Relaxed structures: Mg2CdZn2S5

In Mg2CdZn2S5, one S atom in 25 (next to 2 Cd and 2 Mg) was replaced by As or Sb. All runs used one cell of 50 atoms, in which the atoms and the lattice relaxed.

Mg2CdZn2S5 (I-4m2), relaxed in HSE06:
{"group": "I-4m2", "cell": {"a": 3.96, "c": 28.168}, "sites": [["Cd", "2a", 0, 0, 0], ["Mg", "4e", 0, 0, 0.3936], ["S", "2d", 0, 0.5, 0.75], ["S", "4f", 0, 0.5, 0.1573], ["S", "4f", 0, 0.5, 0.5559], ["Zn", "4e", 0, 0, 0.2037]]}

Mg2CdZn2S5 (I-4m2), relaxed in r2SCAN+D4:
{"group": "I-4m2", "cell": {"a": 3.93, "c": 28.032}, "sites": [["Cd", "2a", 0, 0, 0], ["Mg", "4e", 0, 0, 0.393], ["S", "2d", 0, 0.5, 0.75], ["S", "4f", 0, 0.5, 0.1581], ["S", "4f", 0, 0.5, 0.5563], ["Zn", "4e", 0, 0, 0.2041]]}

Mg2CdZn2S5 (I-4m2), relaxed in HISS:
{"group": "I-4m2", "cell": {"a": 3.939, "c": 28.057}, "sites": [["Cd", "2a", 0, 0, 0], ["Mg", "4e", 0, 0, 0.3934], ["S", "2d", 0, 0.5, 0.75], ["S", "4f", 0, 0.5, 0.1576], ["S", "4f", 0, 0.5, 0.5558], ["Zn", "4e", 0, 0, 0.2039]]}

As substituting for S (next to 2 Cd and 2 Mg) in Mg2CdZn2S5 (I-4m2), 1 in 25, spin-polarized, relaxed in HSE06:
50
Lattice="-7.8552 3.9783 0 3.9278 7.9568 0 -1.9637 5.9675 -14.2174" pbc="T T T"
Cd -9.76 9.942 -14.205
Cd -5.95 13.928 -14.205
Cd -1.964 13.924 -14.198
S -0.13 9.92 -12.669
S -7.725 9.972 -12.669
S 0.031 13.839 -12.635
S -3.958 14.01 -12.635
As -3.927 9.946 -12.469
Mg -7.835 8.016 -11.198
Mg 0 7.957 -11.213
Mg -0.019 11.876 -11.198
Mg -3.925 7.787 -11.101
Mg -3.93 12.105 -11.101
S 1.964 11.935 -9.754
S -5.913 7.933 -9.694
S -1.929 7.92 -9.707
S -5.925 11.972 -9.707
S -1.942 11.958 -9.694
Zn -1.953 5.943 -8.408
Zn -5.891 5.967 -8.373
Zn -1.967 9.938 -8.434
Zn -5.888 9.954 -8.434
Zn 1.953 9.971 -8.408
S -3.916 5.965 -7.079
S 0.008 5.957 -7.094
S -3.927 9.946 -7.114
S -0.008 9.956 -7.094
S -3.939 13.927 -7.079
Zn -7.855 7.96 -5.783
Zn -3.929 7.965 -5.804
Zn 0 7.957 -5.813
Zn -3.926 11.927 -5.804
Zn 0 11.931 -5.783
S -1.964 3.978 -4.453
S 1.964 7.94 -4.489
S -5.887 7.966 -4.468
S -1.964 7.973 -4.489
S -1.968 11.926 -4.468
Mg -5.891 5.967 -3.064
Mg -1.964 5.996 -3.063
Mg 1.964 9.917 -3.063
Mg -1.977 9.938 -3.036
Mg -5.878 9.954 -3.036
S 0.003 1.938 -1.623
S -3.93 6.019 -1.623
S -0.003 6.012 -1.62
S -3.927 9.946 -1.57
S 0.004 9.902 -1.62
Cd -3.808 3.982 -0.148
Cd -0.12 3.974 -0.148

As substituting for S (next to 2 Cd and 2 Mg) in Mg2CdZn2S5 (I-4m2), 1 in 25, spin-polarized, relaxed in PBEsol:
50
Lattice="-7.7783 3.9428 0 3.888 7.8832 0 -1.9451 5.913 -14.1345" pbc="T T T"
Cd -9.659 9.854 -14.126
Cd -5.899 13.798 -14.126
Cd -1.946 13.797 -14.116
S -0.135 9.824 -12.607
S -7.645 9.886 -12.607
S 0.034 13.702 -12.572
S -3.926 13.891 -12.572
As -3.89 9.855 -12.389
Mg -0.001 7.884 -11.136
Mg -7.758 7.952 -11.122
Mg -0.022 11.758 -11.122
Mg -3.885 7.709 -11.032
Mg -3.895 12.001 -11.032
S 1.943 11.825 -9.664
S -1.911 7.849 -9.616
S -5.854 7.861 -9.605
S -1.926 11.849 -9.605
S -5.869 11.861 -9.616
Zn -1.949 9.847 -8.373
Zn -5.831 9.863 -8.373
Zn -5.834 5.913 -8.31
Zn -1.936 5.888 -8.345
Zn 1.934 9.879 -8.345
S 0.008 5.902 -7.054
S -3.89 9.855 -7.074
S -0.009 9.866 -7.054
S -3.878 5.911 -7.037
S -3.902 13.799 -7.037
Zn -7.779 7.888 -5.765
Zn -3.89 7.893 -5.787
Zn -0.001 7.884 -5.798
Zn -3.89 11.817 -5.787
Zn -0.001 11.822 -5.765
S -1.945 3.942 -4.459
S -5.829 7.895 -4.476
S -1.944 7.902 -4.497
S 1.942 7.866 -4.497
S -1.951 11.815 -4.476
Mg -5.834 5.913 -3.06
Mg -1.944 5.942 -3.056
Mg 1.943 9.825 -3.056
Mg -1.957 9.848 -3.028
Mg -5.823 9.862 -3.028
S 0.004 1.923 -1.606
S -3.894 5.962 -1.606
S -0.004 5.954 -1.598
S 0.002 9.814 -1.598
S -3.89 9.855 -1.554
Cd -3.742 3.949 -0.132
Cd -0.148 3.935 -0.132

As substituting for S (next to 2 Cd and 2 Mg) in Mg2CdZn2S5 (I-4m2), 1 in 25, spin-polarized, relaxed in r2SCAN:
50
Lattice="-7.8252 3.9627 0 3.913 7.926 0 -1.9561 5.9443 -14.1923" pbc="T T T"
Cd -9.72 9.905 -14.183
Cd -5.93 13.872 -14.183
Cd -1.956 13.87 -14.174
S -7.696 9.935 -12.638
S -0.129 9.879 -12.638
S 0.034 13.781 -12.604
S -3.945 13.959 -12.604
As -3.912 9.907 -12.441
Mg 0 7.926 -11.176
Mg -7.806 7.988 -11.162
Mg -0.018 11.827 -11.162
Mg -3.91 7.758 -11.073
Mg -3.915 12.057 -11.073
S -5.889 7.903 -9.656
S -1.924 7.89 -9.668
S -5.901 11.924 -9.668
S -1.935 11.912 -9.656
S 1.957 11.889 -9.713
Zn -1.947 5.92 -8.381
Zn -5.866 9.915 -8.409
Zn -1.959 9.899 -8.409
Zn 1.947 9.932 -8.381
Zn -5.869 5.944 -8.347
S -3.901 5.942 -7.067
S 0.008 5.934 -7.083
S -3.912 9.907 -7.102
S -0.007 9.918 -7.083
S -3.923 13.873 -7.067
Zn -7.825 7.929 -5.785
Zn -3.913 7.934 -5.807
Zn 0 7.926 -5.816
Zn -3.911 11.88 -5.807
Zn 0 11.885 -5.785
S -1.956 3.963 -4.468
S -5.864 7.935 -4.483
S -1.956 7.942 -4.505
S 1.956 7.909 -4.505
S -1.961 11.88 -4.483
Mg -5.869 5.944 -3.073
Mg -1.956 5.973 -3.071
Mg 1.956 9.879 -3.071
Mg -5.856 9.914 -3.045
Mg -1.969 9.9 -3.045
S 0.003 1.934 -1.628
S -3.916 5.991 -1.628
S -0.002 5.986 -1.624
S -3.912 9.907 -1.577
S 0.003 9.865 -1.624
Cd -3.779 3.966 -0.136
Cd -0.133 3.96 -0.136

As substituting for S (next to 2 Cd and 2 Mg) in Mg2CdZn2S5 (I-4m2), 1 in 25, spin-polarized, relaxed in r2SCAN+D4:
50
Lattice="-7.7947 3.9478 0 3.8978 7.8963 0 -1.9484 5.922 -14.1479" pbc="T T T"
Cd -9.677 9.869 -14.137
Cd -5.911 13.819 -14.137
Cd -1.948 13.818 -14.128
S -0.134 9.841 -12.598
S -7.66 9.899 -12.598
S 0.036 13.728 -12.564
S -3.932 13.908 -12.564
As -3.897 9.87 -12.397
Mg 0 7.896 -11.141
Mg -7.776 7.96 -11.128
Mg -0.018 11.78 -11.128
Mg -3.895 7.726 -11.037
Mg -3.899 12.014 -11.037
S 1.949 11.844 -9.683
S -5.867 7.872 -9.624
S -1.916 7.86 -9.637
S -5.878 11.88 -9.637
S -1.927 11.868 -9.624
Zn -1.939 5.897 -8.355
Zn -5.843 9.878 -8.384
Zn -1.951 9.862 -8.384
Zn 1.94 9.895 -8.355
Zn -5.846 5.922 -8.32
S 0.008 5.911 -7.061
S -3.897 9.87 -7.081
S -0.007 9.881 -7.061
S -3.886 5.919 -7.044
S -3.908 13.821 -7.044
Zn -7.795 7.9 -5.766
Zn -3.898 7.905 -5.789
Zn 0 7.896 -5.799
Zn -3.896 11.835 -5.789
Zn 0.001 11.84 -5.766
S -1.949 3.948 -4.453
S -5.841 7.906 -4.469
S -1.948 7.914 -4.492
S 1.949 7.879 -4.492
S -1.953 11.834 -4.469
Mg -5.846 5.922 -3.065
Mg -1.948 5.952 -3.064
Mg 1.949 9.841 -3.064
Mg -5.832 9.877 -3.036
Mg -1.962 9.863 -3.036
S 0.004 1.926 -1.625
S -3.901 5.97 -1.625
S -0.002 5.965 -1.621
S 0.003 9.827 -1.621
S -3.897 9.87 -1.572
Cd -0.138 3.945 -0.138
Cd -3.759 3.951 -0.138

As substituting for S (next to 2 Cd and 2 Mg) in Mg2CdZn2S5 (I-4m2), 1 in 25, spin-polarized, relaxed in HISS:
50
Lattice="-7.8168 3.9568 0 3.9084 7.9136 0 -1.9542 5.9352 -14.1605" pbc="T T T"
Cd -9.715 9.888 -14.146
Cd -1.954 13.849 -14.139
Cd -5.919 13.853 -14.146
S -7.69 9.918 -12.622
S -0.126 9.866 -12.622
S 0.03 13.765 -12.585
S -3.938 13.932 -12.585
As -3.908 9.892 -12.428
Mg 0 7.914 -11.165
Mg -3.906 7.749 -11.051
Mg -7.798 7.973 -11.15
Mg -0.019 11.811 -11.15
Mg -3.911 12.035 -11.051
S -1.919 7.878 -9.658
S -5.897 11.906 -9.658
S 1.954 11.87 -9.704
S -5.886 7.891 -9.644
S -1.931 11.893 -9.644
Zn -1.944 5.911 -8.368
Zn -5.86 9.9 -8.394
Zn -1.956 9.884 -8.394
Zn 1.944 9.916 -8.368
Zn -5.863 5.935 -8.334
S -3.897 5.933 -7.051
S 0.007 5.925 -7.065
S -3.908 9.892 -7.086
S -0.007 9.902 -7.065
S -3.92 13.851 -7.051
Zn -7.816 7.917 -5.766
Zn -3.91 7.922 -5.787
Zn 0 7.914 -5.795
Zn -3.907 11.862 -5.787
Zn 0 11.867 -5.766
S -5.858 7.924 -4.461
S -1.955 7.93 -4.482
S 1.955 7.897 -4.482
S -1.958 11.86 -4.461
S -1.954 3.957 -4.446
Mg -5.863 5.935 -3.056
Mg -1.954 5.964 -3.055
Mg 1.954 9.864 -3.055
Mg -5.849 9.9 -3.027
Mg -1.968 9.884 -3.027
S 0.003 1.927 -1.615
S -3.911 5.987 -1.615
S -0.003 5.98 -1.611
S 0.003 9.847 -1.611
S -3.908 9.892 -1.56
Cd -3.802 3.962 -0.152
Cd -0.106 3.952 -0.152

Sb substituting for S (next to 2 Cd and 2 Mg) in Mg2CdZn2S5 (I-4m2), 1 in 25, spin-polarized, relaxed in HSE06:
50
Lattice="-7.871 3.9909 0 3.9367 7.984 0 -1.9672 5.9875 -14.2616" pbc="T T T"
Cd -9.805 9.973 -14.249
Cd -5.935 13.976 -14.249
Cd -1.966 13.971 -14.236
S -0.1 9.938 -12.719
S -7.769 10.021 -12.719
S 0.022 13.834 -12.667
S -3.954 14.109 -12.667
Sb -3.935 9.979 -12.51
Mg 0.001 7.984 -11.25
Mg -7.851 8.081 -11.227
Mg -0.018 11.877 -11.227
Mg -3.938 7.691 -11.056
Mg -3.931 12.268 -11.056
S 1.969 11.976 -9.773
S -5.944 7.948 -9.691
S -1.917 7.931 -9.711
S -5.952 12.027 -9.711
S -1.925 12.01 -9.691
Zn -5.896 9.99 -8.453
Zn -1.973 9.968 -8.453
Zn -5.903 5.987 -8.36
Zn -1.946 5.953 -8.414
Zn 1.948 10.014 -8.414
S -3.916 5.984 -7.087
S 0.015 5.975 -7.105
S -3.935 9.979 -7.134
S -0.013 9.992 -7.105
S -3.953 13.974 -7.087
Zn -7.871 7.988 -5.796
Zn -3.935 7.993 -5.825
Zn 0.001 7.984 -5.832
Zn -3.934 11.965 -5.825
Zn 0.002 11.97 -5.796
S -1.967 3.992 -4.464
S -5.898 8 -4.49
S -1.969 7.996 -4.514
S 1.971 7.971 -4.514
S -1.971 11.958 -4.49
Mg -5.903 5.987 -3.108
Mg -1.963 6.019 -3.082
Mg 1.965 9.948 -3.082
Mg -5.875 9.996 -3.062
Mg -1.994 9.962 -3.062
S 0.013 1.914 -1.663
S -3.948 6.069 -1.663
S 0.014 6.061 -1.655
S -0.012 9.907 -1.655
S -3.935 9.979 -1.578
Cd -3.907 3.996 -0.245
Cd -0.028 3.987 -0.245

Sb substituting for S (next to 2 Cd and 2 Mg) in Mg2CdZn2S5 (I-4m2), 1 in 25, spin-polarized, relaxed in PBEsol:
50
Lattice="-7.7902 3.954 0 3.8957 7.9092 0 -1.9473 5.9316 -14.1808" pbc="T T T"
Cd -9.694 9.881 -14.171
Cd -5.886 13.845 -14.171
Cd -1.947 13.841 -14.153
S -0.117 9.838 -12.664
S -7.672 9.934 -12.664
S 0.028 13.692 -12.607
S -3.922 13.989 -12.607
Sb -3.895 9.886 -12.417
Mg 0 7.909 -11.178
Mg -7.768 8.02 -11.155
Mg -0.021 11.752 -11.155
Mg -3.897 7.598 -10.98
Mg -3.892 12.174 -10.98
S 1.948 11.864 -9.689
S -5.885 7.874 -9.602
S -1.895 7.86 -9.623
S -5.895 11.912 -9.623
S -1.904 11.898 -9.602
Zn -1.928 5.896 -8.354
Zn -5.837 9.897 -8.392
Zn -1.953 9.875 -8.392
Zn 1.929 9.922 -8.354
Zn -5.843 5.931 -8.297
S 0.014 5.917 -7.067
S -3.895 9.886 -7.096
S -0.013 9.9 -7.067
S -3.875 5.929 -7.046
S -3.914 13.843 -7.046
Zn -7.792 7.914 -5.779
Zn -3.894 7.92 -5.808
Zn 0 7.909 -5.819
Zn -3.895 11.852 -5.808
Zn 0.002 11.858 -5.779
S -1.947 3.954 -4.471
S -5.837 7.927 -4.498
S -1.948 7.925 -4.523
S 1.948 7.893 -4.523
S -1.953 11.845 -4.498
Mg -5.843 5.931 -3.103
Mg -1.942 5.966 -3.078
Mg -5.815 9.901 -3.054
Mg -1.974 9.87 -3.054
Mg 1.943 9.852 -3.078
S 0.012 1.894 -1.645
S -3.907 6.015 -1.645
S 0.012 6.006 -1.634
S -0.011 9.812 -1.634
S -3.895 9.886 -1.56
Cd -0.066 3.948 -0.236
Cd -3.829 3.961 -0.236

Sb substituting for S (next to 2 Cd and 2 Mg) in Mg2CdZn2S5 (I-4m2), 1 in 25, spin-polarized, relaxed in r2SCAN:
50
Lattice="-7.8419 3.9761 0 3.9223 7.9548 0 -1.9598 5.9655 -14.237" pbc="T T T"
Cd -9.771 9.938 -14.227
Cd -5.911 13.923 -14.227
Cd -1.959 13.92 -14.212
S -0.096 9.898 -12.688
S -7.744 9.987 -12.688
S 0.023 13.775 -12.636
S -3.94 14.064 -12.636
Sb -3.92 9.942 -12.488
Mg 0.001 7.954 -11.212
Mg -7.824 8.057 -11.19
Mg -0.016 11.828 -11.19
Mg -3.924 7.66 -11.025
Mg -3.916 12.225 -11.025
S -5.922 7.92 -9.652
S -1.912 7.903 -9.672
S 1.962 11.932 -9.731
S -5.928 11.981 -9.672
S -1.918 11.965 -9.652
Zn -1.94 5.931 -8.387
Zn -1.965 9.931 -8.426
Zn -5.875 9.954 -8.426
Zn 1.942 9.977 -8.387
Zn -5.881 5.965 -8.335
S -3.902 5.962 -7.074
S 0.014 5.953 -7.094
S -3.92 9.942 -7.123
S -0.012 9.956 -7.094
S -3.938 13.923 -7.074
Zn -7.843 7.959 -5.798
Zn -3.92 7.964 -5.827
Zn 0.001 7.954 -5.834
Zn -3.92 11.921 -5.827
Zn 0.003 11.926 -5.798
S -1.96 3.977 -4.479
S 1.964 7.942 -4.53
S -5.876 7.971 -4.506
S -1.962 7.967 -4.53
S -1.964 11.914 -4.506
Mg -5.881 5.965 -3.118
Mg -1.955 5.997 -3.091
Mg -1.987 9.926 -3.072
Mg 1.957 9.912 -3.091
Mg -5.852 9.958 -3.072
S 0.014 1.908 -1.669
S -3.934 6.045 -1.669
S 0.016 6.039 -1.661
S -0.013 9.87 -1.661
S -3.92 9.942 -1.585
Cd -3.887 3.981 -0.236
Cd -0.033 3.973 -0.236

Sb substituting for S (next to 2 Cd and 2 Mg) in Mg2CdZn2S5 (I-4m2), 1 in 25, spin-polarized, relaxed in r2SCAN+D4:
50
Lattice="-7.81 3.9613 0 3.9063 7.925 0 -1.9518 5.9431 -14.1924" pbc="T T T"
Cd -9.727 9.901 -14.181
Cd -5.891 13.87 -14.181
Cd -1.951 13.868 -14.166
S -0.103 9.859 -12.65
S -7.705 9.951 -12.65
S 0.024 13.721 -12.595
S -3.926 14.015 -12.595
Sb -3.904 9.905 -12.44
Mg 0.001 7.925 -11.177
Mg -7.791 8.031 -11.155
Mg -0.017 11.779 -11.155
Mg -3.908 7.626 -10.989
Mg -3.9 12.185 -10.989
S 1.954 11.887 -9.701
S -5.899 7.889 -9.62
S -1.903 7.873 -9.641
S -5.905 11.937 -9.641
S -1.909 11.921 -9.62
Zn -1.933 5.908 -8.361
Zn -5.851 9.917 -8.402
Zn -1.957 9.893 -8.402
Zn 1.935 9.941 -8.361
Zn -5.857 5.943 -8.306
S -3.885 5.94 -7.051
S 0.015 5.93 -7.071
S -3.904 9.905 -7.102
S -0.013 9.919 -7.071
S -3.922 13.871 -7.051
Zn -7.811 7.929 -5.779
Zn -3.905 7.935 -5.81
Zn 0.001 7.925 -5.818
Zn -3.903 11.875 -5.81
Zn 0.003 11.881 -5.779
S -1.952 3.962 -4.464
S -5.852 7.941 -4.492
S -1.954 7.939 -4.517
S 1.956 7.91 -4.517
S -1.956 11.869 -4.492
Mg -5.857 5.943 -3.11
Mg -1.947 5.976 -3.084
Mg -5.828 9.921 -3.062
Mg -1.98 9.889 -3.062
Mg 1.949 9.873 -3.084
S 0.013 1.899 -1.666
S -3.917 6.025 -1.666
S 0.015 6.018 -1.657
S -0.013 9.831 -1.657
S -3.904 9.905 -1.579
Cd -3.862 3.966 -0.238
Cd -0.042 3.958 -0.238

Sb substituting for S (next to 2 Cd and 2 Mg) in Mg2CdZn2S5 (I-4m2), 1 in 25, spin-polarized, relaxed in HISS:
50
Lattice="-7.8322 3.9702 0 3.9168 7.9418 0 -1.9577 5.956 -14.2023" pbc="T T T"
Cd -9.762 9.92 -14.19
Cd -5.901 13.903 -14.19
Cd -1.957 13.898 -14.177
S -0.096 9.884 -12.671
S -7.735 9.969 -12.671
S 0.019 13.758 -12.616
S -3.934 14.037 -12.616
Sb -3.916 9.927 -12.464
Mg 0.001 7.942 -11.199
Mg -7.814 8.042 -11.176
Mg -0.018 11.812 -11.176
Mg -3.918 7.65 -11.005
Mg -3.913 12.203 -11.005
S -1.907 7.89 -9.66
S 1.959 11.912 -9.721
S -5.924 11.963 -9.66
S -5.916 7.907 -9.64
S -1.915 11.946 -9.64
Zn -1.937 5.922 -8.373
Zn -5.868 9.938 -8.412
Zn -1.964 9.915 -8.412
Zn 1.938 9.961 -8.373
Zn -5.874 5.956 -8.321
S 0.014 5.943 -7.075
S -3.897 5.953 -7.057
S -3.916 9.927 -7.105
S -0.013 9.94 -7.075
S -3.934 13.9 -7.057
Zn -7.833 7.947 -5.778
Zn 0.001 7.942 -5.813
Zn -3.915 7.951 -5.806
Zn -3.916 11.902 -5.806
Zn 0.002 11.907 -5.778
S -1.958 3.971 -4.456
S 1.961 7.929 -4.506
S -5.869 7.958 -4.482
S -1.96 7.954 -4.506
S -1.962 11.895 -4.482
Mg -5.874 5.956 -3.1
Mg -1.953 5.987 -3.073
Mg -5.846 9.944 -3.053
Mg -1.985 9.909 -3.053
Mg 1.954 9.896 -3.073
S 0.013 1.903 -1.654
S -3.929 6.038 -1.654
S 0.014 6.028 -1.645
S -3.916 9.927 -1.569
S -0.013 9.855 -1.645
Cd -3.899 3.977 -0.244
Cd -0.017 3.964 -0.244
